Relaxed point defects in Cs3TiS3 (Cmce)

Each is one defect in a periodic cell, named by the atoms that it adds and removes. Nearby atoms may have rearranged, and its site needn't be the most stable one. Unless it was free, the lattice is the bulk crystal's, which may come from another functional.

One Cs vacancy (Cs23S24Ti8, charge -1), relaxed in r2SCAN:
55
Lattice="9.6472 -3.7536 0 0 0 13.6829 -9.6472 -11.2607 0" pbc="T T T"
S -0.055 -13.371 0.823
S 0.013 -5.758 0.755
S -6.925 -12.285 1.611
S -2.498 -8.507 1.683
S 2.826 -8.157 1.709
Cs -3.43 -4.972 1.722
Cs 3.395 -4.67 1.731
S 6.843 -4.673 1.671
Cs -3.376 -12.21 1.757
Cs 0.443 -10.453 2.519
Cs -0.087 -2.839 2.592
Cs 0.001 -6.656 4.143
Cs 0.068 -14.043 4.223
Cs -3.453 -8.67 4.948
Cs -6.27 -12.303 5.031
Cs 3.405 -8.611 5.115
Cs 6.252 -4.794 5.094
S -2.748 -4.693 5.144
S -2.784 -12.253 5.206
S 2.75 -4.69 5.154
S -6.863 -8.452 5.35
S 0.004 -9.642 5.976
S -0.007 -2.096 5.981
Ti -1.455 -3.754 6.831
Ti 1.447 -3.75 6.822
Ti -1.479 -11.249 6.855
Ti 1.434 -11.246 6.952
S -0.001 -5.408 7.649
S -0.055 -12.89 7.743
S -2.767 -10.299 8.541
Cs -6.251 -10.233 8.516
S 6.905 -6.583 8.529
Cs -3.481 -6.491 8.512
Cs 3.396 -6.466 8.544
S 2.739 -2.813 8.502
Cs 6.227 -2.695 8.558
S 2.668 -10.315 8.689
Cs -0.049 -8.348 9.474
Cs 0.012 -0.866 9.477
Cs -0.047 -4.604 11.006
Cs -0.055 -12.093 11.097
S -7.012 -10.421 11.875
S 2.784 -6.435 11.937
Cs -3.522 -10.151 12.043
S -2.721 -6.647 11.97
Cs 6.228 -6.488 12.007
S 6.853 -2.8 11.988
Cs 3.355 -2.709 11.95
Cs 3.389 -10.467 12.321
S 0.174 -9.107 12.821
S -0.054 -1.648 12.839
Ti -1.34 -7.513 13.648
Ti 1.534 -7.371 13.644
Ti -8.228 -11.254 13.672
Ti 8.145 -3.748 13.673

One Ti vacancy (Cs24S24Ti7, charge -2), loosely relaxed in r2SCAN:
55
Lattice="9.6472 -3.7536 0 0 0 13.6829 -9.6472 -11.2607 0" pbc="T T T"
Ti 7.989 -3.747 0.017
S 0.116 -5.827 0.777
S -0.316 -13.471 0.976
Cs -6.505 -9.356 1.394
S 6.799 -4.814 1.648
S -2.623 -8.38 1.723
S 2.866 -8.368 1.652
Cs -3.326 -4.828 1.654
Cs 3.423 -4.735 1.725
Cs -3.333 -12.086 1.895
S 3.083 -1.34 2.139
Cs 0.091 -2.696 2.387
Cs 0.254 -10.452 2.565
Cs -0.035 -6.593 4.137
Cs 0.062 -14.19 4.321
Cs -3.507 -8.587 5.044
Cs 3.4 -8.514 5.038
S -6.989 -8.356 5.024
S -2.809 -4.77 5.138
Cs 6.22 -4.803 5.11
S -2.745 -12.372 5.326
S 2.755 -4.863 5.314
Cs -6.225 -12.453 5.373
S -0.082 -9.581 5.892
S -0.012 -2.241 5.931
Ti 1.451 -11.146 6.753
Ti -1.519 -3.819 6.812
Ti -1.448 -11.23 6.86
Ti 1.383 -3.874 6.9
S -0.125 -5.479 7.719
S 0.078 -12.753 7.798
S 2.839 -10.13 8.307
Cs -6.217 -10.024 8.436
S 6.843 -6.512 8.429
S -2.766 -10.213 8.463
Cs 3.384 -6.527 8.481
Cs -3.361 -6.556 8.577
S 2.587 -2.926 8.638
Cs 6.026 -2.508 8.766
Cs -0.064 -0.855 9.259
Cs 0.067 -8.463 9.562
Cs 0.156 -4.523 11.069
Cs 0.167 -12.446 11.362
S -6.383 -9.827 11.691
S 2.67 -6.726 11.827
Cs -3.13 -10.267 11.934
S -2.539 -6.576 11.948
Cs 6.059 -6.416 11.858
Cs 3.618 -10.212 11.962
S 6.581 -2.733 12.204
Cs 3.037 -1.787 12.414
S -0.409 -1.539 12.639
S 0.097 -9.249 12.917
Ti -1.326 -7.524 13.681
Ti 1.525 -7.533 13.65

One Ti vacancy (Cs24S24Ti7, charge -3, atomic moments summing to 0.7 μB), loosely relaxed in r2SCAN:
55
Lattice="9.6472 -3.7536 0 0 0 13.6829 -9.6472 -11.2607 0" pbc="T T T"
Ti 7.996 -3.749 0.036
S 0.121 -5.836 0.785
S -0.289 -13.44 1.001
Cs -6.525 -9.363 1.394
S 2.875 -8.384 1.632
Cs -3.303 -4.788 1.643
S -2.618 -8.38 1.729
S 6.772 -4.822 1.686
Cs 3.431 -4.725 1.738
Cs -3.309 -12.12 1.889
S 3.1 -1.334 2.149
Cs 0.084 -2.667 2.362
Cs 0.256 -10.459 2.572
Cs -0.034 -6.575 4.159
Cs 0.042 -14.185 4.339
Cs 3.397 -8.513 5.031
S -6.986 -8.352 5.028
Cs -3.499 -8.568 5.055
S -2.823 -4.797 5.133
Cs 6.235 -4.827 5.117
S -2.754 -12.357 5.337
S 2.759 -4.872 5.296
Cs -6.242 -12.459 5.378
S -0.086 -9.563 5.898
S -0.026 -2.216 5.915
Ti 1.439 -11.143 6.755
Ti -1.493 -3.849 6.814
Ti -1.441 -11.223 6.868
Ti 1.361 -3.865 6.875
S -0.106 -5.526 7.704
S 0.078 -12.763 7.8
S 2.836 -10.131 8.311
Cs -6.227 -10.043 8.441
S 6.844 -6.538 8.44
S -2.766 -10.203 8.474
Cs 3.386 -6.5 8.465
Cs -3.358 -6.522 8.58
S 2.592 -2.918 8.623
Cs 6.032 -2.526 8.776
Cs -0.083 -0.88 9.234
Cs 0.06 -8.462 9.551
Cs 0.158 -4.497 11.031
Cs 0.136 -12.491 11.391
S -6.37 -9.806 11.688
S 2.662 -6.737 11.811
Cs -3.128 -10.291 11.949
Cs 3.613 -10.205 11.947
Cs 6.07 -6.348 11.865
S -2.54 -6.58 11.95
S 6.553 -2.736 12.193
Cs 3.04 -1.787 12.413
S -0.386 -1.563 12.635
S 0.097 -9.251 12.908
Ti 1.525 -7.536 13.641
Ti -1.323 -7.527 13.681

One interstitial Cs atom (Cs25S24Ti8, charge +1), relaxed in r2SCAN:
57
Lattice="9.6472 -3.7536 0 0 0 13.6829 -9.6472 -11.2607 0" pbc="T T T"
Ti 1.483 -7.409 0.035
Ti 8.062 -3.581 -0.001
S -0.088 -13.183 0.697
S -0.119 -5.866 0.798
S -2.834 -8.554 1.418
Cs -3.476 -5.2 1.388
Cs 3.021 -4.264 1.453
Cs -3.638 -12.125 1.556
S -7.185 -12.059 1.735
Cs -6.383 -8.535 1.665
S 2.733 -8.244 1.824
S 6.781 -4.332 1.778
Cs -0.089 -10.292 2.58
Cs -0.353 -2.828 2.56
Cs 4.999 -6.351 3.626
Cs -0.039 -14.064 3.98
Cs 0.186 -6.586 4.215
S -2.813 -11.898 4.876
Cs -3.465 -8.462 4.919
S -2.729 -4.902 5.042
Cs -6.314 -12.16 5.088
S 2.766 -4.432 5.129
S -7.039 -8.534 5.206
Cs 3.306 -8.966 5.459
Cs 6.638 -3.94 5.799
S -0.178 -2.052 5.888
S -0.015 -9.598 5.982
Ti -1.627 -11.136 6.691
Ti -1.564 -3.775 6.719
Ti 1.343 -3.603 6.764
Ti 1.221 -11.395 6.852
S -0.415 -12.956 7.562
S -0.024 -5.311 7.616
S -2.937 -10.104 8.314
S 6.708 -6.618 8.354
Cs -6.437 -10.199 8.537
Cs -3.57 -6.466 8.463
S 2.564 -2.63 8.476
S 2.483 -10.511 8.593
Cs 3.279 -6.21 8.577
Cs -3.71 -13.379 8.902
Cs -0.12 -8.332 9.389
Cs -0.278 -0.859 9.396
Cs -0.01 -12.096 10.988
Cs -0.086 -4.589 11.023
Cs -3.469 -10.131 11.817
S -2.684 -6.66 11.816
Cs 3.216 -2.532 11.821
Cs 3.421 -10.099 11.883
Cs 6.171 -6.285 11.877
S -6.965 -10.312 11.99
S 6.732 -2.664 12.027
S 2.749 -6.393 12.063
S 0.177 -9.133 12.796
S -0.208 -1.55 12.831
Ti -1.417 -7.584 13.53
Ti -8.358 -11.174 13.637

One interstitial Ti atom (Cs24S24Ti9, charge +2), relaxed in r2SCAN:
57
Lattice="9.6472 -3.7536 0 0 0 13.6829 -9.6472 -11.2607 0" pbc="T T T"
Ti 1.473 -7.351 0.029
Ti 8.167 -3.566 0.031
S -0.037 -5.651 0.683
S -0.05 -13.107 0.771
Ti -0.019 -1.837 0.848
Cs -3.799 -11.998 1.631
S -2.758 -8.293 1.636
Cs -6.265 -8.236 1.723
Cs -3.452 -4.762 1.712
Cs 3.742 -4.794 1.689
S 2.662 -8.253 1.788
S 7.508 -4.987 1.821
S 2.127 -1.184 1.754
Cs -0.131 -10.315 2.573
Cs 0.138 -3.534 3.251
Cs -0.021 -14.197 4.145
Cs 0.045 -6.925 4.198
S -2.794 -12.232 5.016
Cs -3.45 -8.585 5.092
S -2.675 -4.793 5.145
Cs 3.474 -8.601 5.201
S -6.91 -8.514 5.17
S 2.793 -4.778 5.171
Cs -6.279 -12.31 5.294
Cs 6.306 -4.832 5.287
S -0.043 -9.735 5.987
S 0.03 -2.23 6.126
Ti -1.564 -11.346 6.745
Ti 1.438 -11.341 6.819
Ti -1.444 -3.907 6.871
Ti 1.515 -3.901 6.877
S -0.085 -12.942 7.622
S 0.037 -5.56 7.64
S -2.858 -10.398 8.395
S 2.674 -10.399 8.52
S 6.916 -6.74 8.538
Cs -3.475 -6.563 8.537
S 2.756 -2.958 8.559
Cs 3.412 -6.576 8.668
Cs -6.272 -10.157 8.762
Cs 6.193 -2.667 8.804
Cs -0.007 -0.907 9.101
Cs -0.099 -8.502 9.396
Cs -0.006 -4.616 10.939
Cs 0.016 -12.205 11.057
Cs -3.264 -10.132 11.887
Cs 3.409 -10.104 11.937
S -2.752 -6.512 11.932
Cs 6.272 -6.368 11.913
Cs 3.201 -2.617 11.955
S 2.832 -6.445 12.101
S -6.627 -10.145 12.256
S 6.521 -2.692 12.309
S -0.06 -1.166 12.319
S 0.043 -8.996 12.835
Ti -1.474 -7.38 13.629
Ti -8.256 -11.048 13.658

One interstitial Ti atom (Cs24S24Ti9, charge -2), loosely relaxed in r2SCAN:
57
Lattice="9.6472 -3.7536 0 0 0 13.6829 -9.6472 -11.2607 0" pbc="T T T"
Ti 1.507 -7.605 0.036
S -0.137 -13.09 0.482
S 0.034 -5.96 0.814
Cs -3.342 -4.927 1.594
Cs 3.688 -4.93 1.637
Cs -3.492 -12.333 1.715
Cs -6.343 -8.609 1.65
S -2.755 -8.546 1.66
S 2.816 -8.501 1.739
S -7.466 -11.96 1.962
S 7.305 -4.512 1.997
Ti -0.094 -14.714 2.082
Cs 0.017 -3.19 2.742
Cs -0.002 -10.547 2.796
Cs 0.069 -6.694 4.2
Cs -0.011 -14.06 4.883
S -2.675 -4.764 5.029
S 2.793 -4.722 5.04
Cs -3.427 -8.526 5.083
Cs -6.334 -12.304 5.178
S -2.753 -12.074 5.196
Cs 3.49 -8.517 5.162
S -6.936 -8.31 5.182
Cs 6.353 -4.781 5.247
S 0.029 -2.163 6
S -0.025 -9.464 6.087
Ti -1.38 -3.88 6.772
Ti 1.457 -3.864 6.775
Ti -1.447 -11.15 6.912
Ti 1.417 -11.138 6.902
S 0.044 -5.55 7.639
S -0.005 -12.807 7.826
S 6.915 -6.69 8.446
Cs -3.365 -6.528 8.547
S 2.748 -2.913 8.484
S -2.803 -10.223 8.58
S 2.801 -10.201 8.552
Cs -6.279 -10.103 8.612
Cs 3.409 -6.499 8.597
Cs 6.215 -2.575 8.63
Cs -0.001 -0.929 9.297
Cs -0.005 -8.429 9.522
Cs 0.039 -4.749 11.021
Cs -0.082 -12.162 11.065
Cs 6.265 -6.405 11.803
Cs 3.226 -2.596 11.898
S -6.819 -10.255 11.994
Cs -3.388 -10.317 12.001
Cs 3.427 -10.344 11.951
S -2.675 -6.682 11.981
S 2.807 -6.658 12.041
S 6.577 -2.793 12.03
S -0.116 -1.792 12.629
S 0.083 -9.258 12.88
Ti -8.429 -11.265 13.53
Ti 8.194 -3.779 13.544
Ti -1.398 -7.633 13.681

One interstitial Ti atom (Cs24S24Ti9, charge -4), relaxed in r2SCAN:
57
Lattice="9.6472 -3.7536 0 0 0 13.6829 -9.6472 -11.2607 0" pbc="T T T"
Ti -1.378 -7.704 0.02
Ti 1.413 -7.672 0.046
Ti -8.479 -11.285 0.24
S 0.055 -13.028 0.758
Ti -1.159 -1.762 0.803
S -0.007 -6.018 0.948
Cs 3.744 -5.26 1.537
Cs -3.642 -12.049 1.661
Cs -6.274 -8.583 1.651
S -2.748 -8.625 1.685
S 2.806 -8.603 1.707
S 6.875 -4.082 1.738
Cs -3.319 -5.162 1.784
S -7.008 -11.983 1.988
Cs -0.013 -10.415 2.779
Cs 0.855 -3.349 2.944
Cs -0.004 -14.151 4.113
Cs 0.032 -6.631 4.401
S -2.662 -12.097 5.055
Cs -3.431 -8.568 5.11
Cs 6.402 -4.939 5.06
Cs 3.419 -8.59 5.159
S -6.9 -8.447 5.163
Cs -6.181 -12.246 5.287
S -2.734 -4.889 5.252
S 2.888 -4.88 5.261
S 0.038 -2.135 5.911
S 0.085 -9.501 6.083
Ti -1.386 -11.209 6.807
Ti -1.351 -3.809 6.831
Ti 1.419 -11.284 6.867
Ti 1.456 -3.841 6.86
S -0.049 -12.972 7.641
S 0.038 -5.46 7.834
S -2.806 -10.223 8.408
S 6.899 -6.564 8.457
S 2.796 -2.774 8.497
Cs 6.254 -2.656 8.456
S 2.74 -10.395 8.623
Cs 3.36 -6.461 8.598
Cs -3.379 -6.446 8.562
Cs -6.262 -10.183 8.743
Cs 0.028 -0.94 9.141
Cs -0.008 -8.427 9.531
Cs 0.13 -12.284 11.025
Cs -0.171 -4.59 11.329
Cs 6.041 -5.899 11.692
Cs -3.415 -10.245 11.847
S -3.106 -13.654 11.851
Cs 3.501 -10.227 12.026
S -2.653 -6.801 11.955
S 2.628 -6.634 12.002
Cs 3.129 -2.531 12
S -6.852 -10.413 12.16
S -0.301 -1.244 12.401
S 0.054 -9.378 12.869
Ti 8.073 -3.212 13.516

One interstitial Ti atom (Cs24S24Ti9, charge +1, atomic moments summing to 0.8 μB), loosely relaxed in r2SCAN:
57
Lattice="9.6472 -3.7536 0 0 0 13.6829 -9.6472 -11.2607 0" pbc="T T T"
Ti 1.454 -7.36 0.027
Ti 8.176 -3.551 0.021
S -0.028 -5.635 0.69
S -0.047 -13.091 0.782
Ti -0.022 -1.847 0.868
Cs -3.794 -12 1.636
S -2.748 -8.299 1.654
Cs -6.264 -8.23 1.727
Cs -3.437 -4.767 1.709
Cs 3.71 -4.807 1.691
S 2.656 -8.27 1.795
S 7.498 -4.986 1.812
S 2.132 -1.192 1.753
Cs -0.121 -10.33 2.583
Cs 0.128 -3.527 3.26
Cs -0.018 -14.195 4.16
Cs 0.054 -6.905 4.2
S -2.794 -12.244 5.012
Cs -3.44 -8.593 5.107
S -2.669 -4.799 5.137
Cs 3.469 -8.622 5.21
S -6.915 -8.527 5.159
S 2.788 -4.782 5.163
Cs -6.285 -12.314 5.295
Cs 6.298 -4.842 5.293
S -0.047 -9.71 5.974
S 0.032 -2.205 6.128
Ti -1.539 -11.345 6.749
Ti 1.404 -11.344 6.811
Ti -1.421 -3.906 6.869
Ti 1.498 -3.897 6.877
S -0.089 -12.962 7.642
S 0.041 -5.569 7.654
S -2.857 -10.39 8.407
S 2.666 -10.393 8.522
S 6.917 -6.725 8.536
Cs -3.46 -6.55 8.534
S 2.763 -2.94 8.554
Cs -6.279 -10.143 8.745
Cs 3.399 -6.564 8.655
Cs 6.207 -2.656 8.788
Cs 0.001 -0.914 9.122
Cs -0.101 -8.494 9.389
Cs -0.007 -4.606 10.945
Cs 0.021 -12.205 11.045
Cs -3.26 -10.128 11.891
Cs 3.402 -10.097 11.936
S -2.745 -6.508 11.928
Cs 6.267 -6.377 11.903
Cs 3.2 -2.625 11.947
S 2.823 -6.451 12.082
S -6.626 -10.148 12.241
S 6.516 -2.695 12.299
S -0.063 -1.195 12.328
S 0.039 -9.013 12.822
Ti -1.45 -7.379 13.636
Ti -8.261 -11.039 13.652

One interstitial Ti atom (Cs24S24Ti9, charge -1, atomic moments summing to 0.5 μB), loosely relaxed in r2SCAN:
57
Lattice="9.6472 -3.7536 0 0 0 13.6829 -9.6472 -11.2607 0" pbc="T T T"
Ti 1.515 -7.604 0.035
S -0.14 -13.059 0.417
S 0.031 -5.972 0.819
Cs -3.343 -4.959 1.601
Cs 3.7 -4.954 1.639
Cs -3.49 -12.317 1.727
Cs -6.333 -8.589 1.662
S -2.754 -8.55 1.661
S 2.818 -8.495 1.745
S -7.488 -11.916 1.971
S 7.324 -4.469 2.01
Ti -0.095 -14.616 2.084
Cs 0.005 -10.493 2.712
Cs 0.013 -3.162 2.659
Cs 0.079 -6.717 4.172
Cs -0.011 -14.125 4.918
Cs -3.429 -8.522 5.071
S -2.676 -4.782 5.055
S 2.792 -4.738 5.073
Cs -6.302 -12.339 5.159
S -2.773 -12.097 5.227
Cs 3.5 -8.523 5.157
S -6.926 -8.325 5.2
Cs 6.317 -4.825 5.235
S 0.025 -2.228 5.999
S -0.03 -9.508 6.077
Ti -1.419 -3.887 6.793
Ti 1.482 -3.872 6.799
Ti -1.483 -11.151 6.912
Ti 1.45 -11.136 6.894
S 0.038 -5.526 7.653
S -0.002 -12.759 7.811
S 6.902 -6.682 8.447
S 2.801 -10.196 8.532
S 2.755 -2.904 8.481
S -2.802 -10.22 8.573
Cs -6.263 -10.105 8.606
Cs -3.376 -6.543 8.557
Cs 3.411 -6.513 8.611
Cs 6.206 -2.587 8.637
Cs 0 -0.918 9.345
Cs -0.002 -8.427 9.545
Cs -0.083 -12.135 11.032
Cs 0.036 -4.747 11.064
Cs 6.268 -6.426 11.814
Cs 3.436 -10.346 11.949
Cs 3.228 -2.608 11.91
S -6.828 -10.261 11.966
Cs -3.403 -10.325 12.01
S -2.671 -6.689 11.974
S 2.809 -6.654 12.041
S 6.578 -2.809 12.014
S -0.11 -1.776 12.663
S 0.089 -9.256 12.879
Ti -8.415 -11.234 13.521
Ti 8.184 -3.758 13.539
Ti -1.402 -7.638 13.678

One interstitial S atom (Cs24S25Ti8, charge -2), relaxed in r2SCAN:
57
Lattice="9.6472 -3.7536 0 0 0 13.6829 -9.6472 -11.2607 0" pbc="T T T"
Ti -8.184 -11.019 0.021
Ti -1.44 -7.786 0.042
Ti 1.397 -7.576 0.016
S 7.132 -6.308 0.066
Ti 8.142 -4.015 0.134
S -0.105 -13.268 0.813
S -0.127 -6.04 0.882
Cs 4.24 -5.075 1.442
S -6.885 -12.012 1.679
Cs -6.17 -8.467 1.668
S 2.778 -8.424 1.695
Cs -3.424 -5.17 1.72
Cs -3.308 -12.29 1.839
S -2.698 -8.707 1.764
S 7.304 -4.092 2.422
Cs -0.008 -2.893 2.385
Cs 0.123 -10.433 2.736
Cs 0.156 -14.117 4.246
Cs 0.208 -6.655 4.178
Cs -6.173 -12.479 5.014
Cs -3.358 -8.595 5.128
Cs 3.614 -8.488 5.057
S -6.847 -8.241 5.144
S -2.615 -4.982 5.164
S 2.881 -4.813 5.208
S -2.72 -12.141 5.372
Cs 6.348 -4.636 5.42
S 0.085 -2.249 5.87
S -0.008 -9.502 6.12
Ti -1.361 -3.883 6.754
Ti 1.566 -3.805 6.828
Ti 1.519 -11.125 6.87
Ti -1.391 -11.193 6.985
S 0.134 -12.823 7.748
S 0.103 -5.365 7.824
S 6.89 -6.652 8.317
Cs 3.228 -6.604 8.427
S 2.898 -2.717 8.414
S 2.867 -10.184 8.5
Cs -6.2 -10.077 8.611
Cs -3.285 -6.537 8.568
S -2.692 -10.326 8.704
Cs 6.306 -2.507 8.788
Cs 0.006 -0.981 9.181
Cs 0.012 -8.374 9.699
Cs -0.163 -12.305 11.179
Cs 5.563 -5.705 11.206
Cs -0.555 -4.43 11.466
Cs 3.463 -10.141 11.936
S 2.395 -6.583 11.871
S -2.738 -7.031 11.971
Cs 3.235 -2.494 11.975
Cs -3.461 -10.42 12.146
S -6.818 -9.97 12.081
S 6.701 -2.756 12.33
S 0.215 -1.263 12.503
S 0.099 -9.394 12.972

One interstitial S atom (Cs24S25Ti8, charge -1, atomic moments summing to 0.8 μB), loosely relaxed in r2SCAN:
57
Lattice="9.6472 -3.7536 0 0 0 13.6829 -9.6472 -11.2607 0" pbc="T T T"
Ti -8.089 -10.998 0.01
Ti 1.387 -7.58 0.018
Ti -1.441 -7.771 0.054
Ti 8.018 -4.07 0.134
S -0.052 -13.344 0.807
S -0.119 -6.022 0.883
Cs 4.142 -5.112 1.491
S -6.834 -11.97 1.659
Cs -6.132 -8.401 1.713
S 2.771 -8.434 1.694
Cs -3.416 -5.148 1.691
S -2.694 -8.685 1.781
Cs -3.321 -12.232 1.856
S 7.263 -4.071 2.374
Cs -0.004 -2.895 2.429
Cs 0.117 -10.448 2.743
Cs 0.206 -6.663 4.193
Cs 0.119 -14.105 4.284
Cs -6.18 -12.427 5.052
Cs 3.621 -8.528 5.054
S -2.59 -4.901 5.113
Cs -3.327 -8.569 5.152
S -6.837 -8.288 5.156
S 2.865 -4.778 5.192
S -2.716 -12.139 5.359
Cs 6.321 -4.689 5.4
S 0.099 -2.202 5.902
S 0.022 -9.52 6.123
Ti -1.351 -3.852 6.745
Ti 1.566 -3.787 6.835
Ti 1.531 -11.157 6.878
Ti -1.381 -11.201 6.978
S 0.127 -12.845 7.75
S 0.095 -5.357 7.804
S 6.893 -6.631 8.307
Cs 3.186 -6.644 8.373
S 2.894 -2.732 8.449
S 2.866 -10.223 8.519
Cs -6.176 -10.088 8.585
Cs -3.285 -6.508 8.568
S -2.679 -10.341 8.701
Cs 6.307 -2.517 8.716
Cs 0.016 -0.996 9.252
Cs 0.007 -8.374 9.692
Cs 5.49 -5.685 11.12
Cs -0.153 -12.286 11.157
Cs -0.545 -4.452 11.426
Cs 3.471 -10.115 11.936
S 2.381 -6.583 11.871
S -2.738 -7.011 11.983
Cs 3.248 -2.591 11.964
Cs -3.432 -10.4 12.126
S -6.798 -9.999 12.073
S 6.7 -2.78 12.335
S 0.264 -1.307 12.68
S 0.081 -9.397 12.981
S 7.094 -6.267 13.662

Cs in place of one Ti atom (Cs25S24Ti7, charge -1), relaxed in r2SCAN:
56
Lattice="9.6472 -3.7536 0 0 0 13.6829 -9.6472 -11.2607 0" pbc="T T T"
Cs -7.477 -11.222 0.037
Ti -1.347 -7.45 0.079
S -0.549 -13.437 0.924
S 0.148 -5.806 0.863
Cs -5.812 -8.051 1.214
S 6.526 -4.793 1.442
S 2.875 -8.511 1.466
Cs -3.28 -4.697 1.655
S -2.501 -8.345 1.881
Cs -3.481 -12.094 1.989
Cs 3.306 -5.157 2.307
S 3.141 -1.918 2.319
Cs 0.188 -10.472 2.488
Cs -0.066 -2.716 2.523
Cs -0.111 -6.587 4.25
Cs 0.085 -14.168 4.3
S -6.973 -8.313 4.808
Cs 3.409 -8.505 4.97
Cs 6.243 -4.739 5.054
S -2.811 -4.638 5.086
Cs -3.517 -8.638 5.167
S -2.762 -12.418 5.34
Cs -6.269 -12.493 5.423
S 2.777 -4.886 5.593
S -0.125 -9.632 5.839
S -0.004 -2.195 6.035
Ti 1.484 -11.172 6.592
Ti -1.555 -3.775 6.832
Ti -1.417 -11.31 6.853
Ti 1.326 -3.856 7.061
S 0.192 -12.808 7.686
S -0.225 -5.495 7.722
S 2.897 -10.099 8.07
S -2.693 -10.326 8.513
Cs -6.192 -10.022 8.479
Cs 3.416 -6.536 8.508
S 6.816 -6.54 8.486
Cs 5.911 -2.602 8.597
Cs -3.365 -6.616 8.682
S 2.466 -2.951 8.861
Cs 0.107 -8.495 9.391
Cs -0.175 -0.794 9.359
Cs -0.069 -4.549 11.034
Cs 0.093 -12.267 11.211
Cs 3.549 -9.82 11.476
S -6.271 -9.253 11.577
S 2.607 -6.524 11.82
Cs 6.062 -6.591 11.862
S 6.669 -2.809 11.911
Cs -3.205 -10.246 11.951
S -2.732 -6.484 12.183
Cs 3.376 -3.277 12.604
S -0.459 -1.633 12.734
S 0.013 -9.115 12.798
Ti 1.494 -7.481 13.592
Ti 7.855 -3.775 13.6

Cs in place of one Ti atom (Cs25S24Ti7, charge -2, atomic moments summing to 0.8 μB), loosely relaxed in r2SCAN:
56
Lattice="9.6472 -3.7536 0 0 0 13.6829 -9.6472 -11.2607 0" pbc="T T T"
Ti -1.35 -7.479 0.076
S -0.526 -13.266 0.947
S 0.148 -5.851 0.883
Cs -5.88 -8.131 1.237
S 2.917 -8.522 1.442
S 6.566 -4.841 1.579
Cs -3.268 -4.68 1.623
S -2.526 -8.361 1.869
Cs -3.482 -12.126 1.956
Cs 3.32 -5.09 2.27
S 3.097 -1.839 2.321
Cs -0.084 -2.729 2.438
Cs 0.188 -10.441 2.489
Cs 0.075 -14.179 4.196
Cs -0.093 -6.573 4.25
S -6.964 -8.346 4.83
Cs 3.415 -8.511 4.939
Cs 6.254 -4.729 5.006
S -2.825 -4.696 5.103
Cs -3.498 -8.621 5.169
S -2.755 -12.38 5.328
Cs -6.277 -12.478 5.431
S 2.775 -4.877 5.594
S -0.093 -9.635 5.846
S -0.04 -2.216 6.006
Ti 1.5 -11.19 6.606
Ti -1.579 -3.788 6.833
Ti -1.409 -11.301 6.852
Ti 1.315 -3.838 7.055
S 0.184 -12.804 7.702
S -0.222 -5.481 7.733
S 2.915 -10.093 8.071
S -2.68 -10.299 8.506
Cs -6.196 -10.061 8.494
S 6.79 -6.561 8.481
Cs 3.411 -6.499 8.531
Cs 5.933 -2.627 8.559
Cs -3.353 -6.632 8.72
S 2.444 -2.904 8.842
Cs 0.124 -8.489 9.411
Cs -0.235 -0.789 9.439
Cs -0.081 -4.574 11.056
Cs 0.104 -12.281 11.283
Cs 3.567 -9.832 11.523
S -6.224 -9.27 11.596
S 2.614 -6.513 11.835
S 6.705 -2.784 11.797
Cs 6.06 -6.454 11.899
Cs -3.166 -10.357 11.983
S -2.723 -6.501 12.182
Cs 3.408 -3.211 12.571
S -0.475 -1.768 12.709
S 0.03 -9.124 12.79
Ti 1.508 -7.496 13.591
Ti 7.866 -3.755 13.622
Cs -7.644 -11.233 13.679

Cs in place of one S atom (Cs25S23Ti8, charge +1), loosely relaxed in r2SCAN:
56
Lattice="9.6472 -3.7536 0 0 0 13.6829 -9.6472 -11.2607 0" pbc="T T T"
Ti -8.085 -11.325 0.015
Ti 1.465 -7.506 0.036
S -0.069 -13.596 0.849
S -0.054 -5.943 0.959
Cs 2.412 -11.509 1.077
Cs -3.303 -12.905 1.523
S 6.92 -5.003 1.473
S -6.77 -12.295 1.674
Cs -3.415 -4.848 1.664
Cs 3.41 -4.835 1.703
S 2.699 -8.26 1.861
Cs 0.074 -2.906 2.596
Cs -4.743 -9.813 2.743
Cs -0.377 -10.11 2.809
Cs 0.032 -14.109 4.226
Cs 0.217 -6.538 4.327
S -6.911 -8.328 4.919
S -2.704 -11.842 4.954
Cs 6.322 -4.962 4.963
S -2.631 -4.701 5.125
Cs -6.212 -12.419 5.218
Cs 3.522 -8.509 5.185
S 2.883 -4.641 5.249
Cs -3.342 -8.194 5.758
S 0.071 -2.099 5.963
S 0.085 -9.488 6.111
Ti 1.509 -11.248 6.721
Ti -1.4 -11.175 6.786
Ti -1.398 -3.717 6.819
Ti 1.512 -3.713 6.881
S 0.028 -12.892 7.543
S 0.04 -5.335 7.745
S 2.914 -10.403 8.356
S 6.887 -6.467 8.412
Cs 6.291 -2.726 8.418
S -2.671 -10.344 8.535
S 2.792 -2.723 8.54
Cs -6.218 -10.227 8.631
Cs 3.414 -6.331 8.561
Cs -3.281 -6.134 8.8
Cs -0.017 -0.891 9.426
Cs 0.111 -8.418 9.527
Cs -0.014 -12.216 11.008
Cs 0.045 -4.697 11.138
Cs 3.508 -9.997 11.622
Cs -3.385 -10.225 11.92
Cs 6.244 -6.543 11.88
S 7.038 -3.057 11.85
Cs 3.53 -2.744 11.901
S -2.78 -6.639 12.043
S 2.77 -6.57 12.018
S -6.835 -10.219 12.097
S 0.243 -1.768 12.776
S 0.111 -9.351 12.986
Ti -1.303 -7.555 13.555
Ti 8.287 -4.013 13.553
